Relaxed structures: Be(0001) on BeO(10−10) (wurtzite structure)

The metal film is strained to fit the substrate, and the learned potential PET-MAD placed it. DFT then relaxed the substrate's upper half and the film's two nearest planes, with the rest of the film rigid.

The interface (56 Be and 24 O atoms), relaxed in r2SCAN+rVV10:
80
Lattice="0 4.3624 0 -8.06 0 0 0 0 26.7916" pbc="T T F"
O -5.374 2.053 5.5
O -2.688 2.053 5.5
O -0.001 2.053 5.5
Be -5.374 3.52 5.75
Be -2.687 3.52 5.75
Be -0.001 3.52 5.75
Be -6.717 1.495 6.079
Be -4.031 1.495 6.079
Be -1.344 1.495 6.079
O -6.718 4.211 6.15
O -4.031 4.211 6.15
O -1.344 4.211 6.15
Be -6.717 0.046 7.84
Be -4.03 0.046 7.84
Be -1.344 0.046 7.84
O -6.717 1.653 7.819
O -4.03 1.653 7.819
O -1.343 1.653 7.819
Be -5.373 2.186 8.544
Be -2.687 2.186 8.544
Be 0 2.186 8.544
O -5.373 3.834 8.544
O -2.687 3.834 8.544
O 0 3.834 8.544
Be -5.369 0.009 10.139
Be -2.686 0.011 10.127
Be -0.002 0.009 10.138
O -2.686 1.65 10.136
O -5.365 1.65 10.143
O -0.006 1.651 10.142
Be -6.716 2.212 10.838
Be -4.021 2.208 10.847
Be -1.35 2.208 10.845
O -6.716 3.828 10.82
O -4.011 3.836 10.863
O -1.36 3.836 10.861
O -4.012 2.05 12.537
O -1.357 2.05 12.533
O -6.715 2.064 12.519
Be -6.714 3.707 12.532
Be -1.322 3.694 12.55
Be -4.046 3.694 12.553
Be -8.051 1.409 13.023
Be -5.379 1.409 13.026
Be -2.683 1.44 13.117
O -8.058 4.271 13.087
O -5.371 4.271 13.089
O -2.682 4.243 13.305
Be -2.661 4.136 15.001
Be -4.701 0.876 15.838
Be -0.652 0.883 15.825
Be -6.704 1.959 15.837
Be -2.64 1.959 15.845
Be -4.707 3.031 15.82
Be -0.652 3.027 15.809
Be -6.718 4.142 15.823
Be -3.416 3.045 17.643
Be -5.404 4.141 17.642
Be -1.411 4.141 17.599
Be -7.438 0.872 17.655
Be -3.414 0.883 17.653
Be -5.409 1.96 17.662
Be -1.399 1.96 17.665
Be -7.441 3.049 17.65
Be -4.703 0.871 19.462
Be -0.673 0.871 19.462
Be -6.718 1.962 19.462
Be -2.688 1.962 19.462
Be -4.703 3.053 19.462
Be -0.673 3.053 19.462
Be -6.718 4.143 19.462
Be -2.688 4.143 19.462
Be -7.39 0.871 21.247
Be -3.36 0.871 21.247
Be -5.375 1.962 21.247
Be -1.345 1.962 21.247
Be -7.39 3.053 21.247
Be -3.36 3.053 21.247
Be -5.375 4.143 21.247
Be -1.345 4.143 21.247

The substrate's slab alone (24 Be and 24 O atoms), relaxed in r2SCAN+rVV10:
48
Lattice="0 4.3624 0 -8.06 0 0 0 0 26.7916" pbc="T T F"
O -5.374 2.053 5.5
O -2.688 2.053 5.5
O -0.001 2.053 5.5
Be -5.374 3.52 5.75
Be -2.687 3.52 5.75
Be -0.001 3.52 5.75
Be -6.717 1.495 6.079
Be -4.031 1.495 6.079
Be -1.344 1.495 6.079
O -6.718 4.211 6.15
O -4.031 4.211 6.15
O -1.344 4.211 6.15
Be -6.717 0.046 7.84
Be -4.03 0.046 7.84
Be -1.344 0.046 7.84
O -6.717 1.653 7.819
O -4.03 1.653 7.819
O -1.343 1.653 7.819
Be -5.373 2.186 8.544
Be -2.687 2.186 8.544
Be 0 2.186 8.544
O -5.373 3.834 8.544
O -2.687 3.834 8.544
O 0 3.834 8.544
Be -5.376 0.004 10.136
Be -2.689 0.004 10.136
Be -0.003 0.004 10.136
O -5.376 1.651 10.136
O -2.689 1.651 10.136
O -0.003 1.651 10.136
Be -6.72 2.225 10.828
Be -4.033 2.225 10.828
Be -1.346 2.225 10.828
O -6.719 3.831 10.846
O -4.033 3.831 10.846
O -1.346 3.831 10.846
O -6.72 2.026 12.523
O -4.034 2.026 12.523
O -1.347 2.026 12.523
Be -6.721 3.671 12.6
Be -4.034 3.671 12.6
Be -1.347 3.671 12.6
Be -5.377 1.335 12.916
Be -2.691 1.335 12.916
Be -0.004 1.335 12.916
O -5.377 4.232 13.167
O -2.691 4.232 13.167
O -0.004 4.232 13.167

The strained film alone (32 Be atoms), relaxed in r2SCAN+rVV10:
32
Lattice="0 4.3624 0 -8.06 0 0 0 0 26.7916" pbc="T T F"
Be -4.103 1.001 15.289
Be -0.073 1.001 15.289
Be -6.118 2.092 15.289
Be -2.088 2.092 15.289
Be -4.103 3.183 15.289
Be -0.073 3.183 15.289
Be -6.118 4.273 15.289
Be -2.088 4.273 15.289
Be -6.837 1.003 17.122
Be -2.807 1.003 17.122
Be -4.822 2.093 17.122
Be -0.792 2.093 17.122
Be -6.837 3.184 17.122
Be -2.807 3.184 17.122
Be -4.822 4.274 17.122
Be -0.792 4.274 17.122
Be -4.103 1.002 18.929
Be -0.072 1.002 18.929
Be -6.117 2.092 18.929
Be -2.087 2.092 18.929
Be -4.103 3.183 18.929
Be -0.072 3.183 18.929
Be -6.117 4.274 18.929
Be -2.087 4.274 18.929
Be -6.789 1.002 20.714
Be -2.759 1.002 20.714
Be -4.774 2.092 20.714
Be -0.744 2.092 20.714
Be -6.789 3.183 20.714
Be -2.759 3.183 20.714
Be -4.774 4.274 20.714
Be -0.744 4.274 20.714
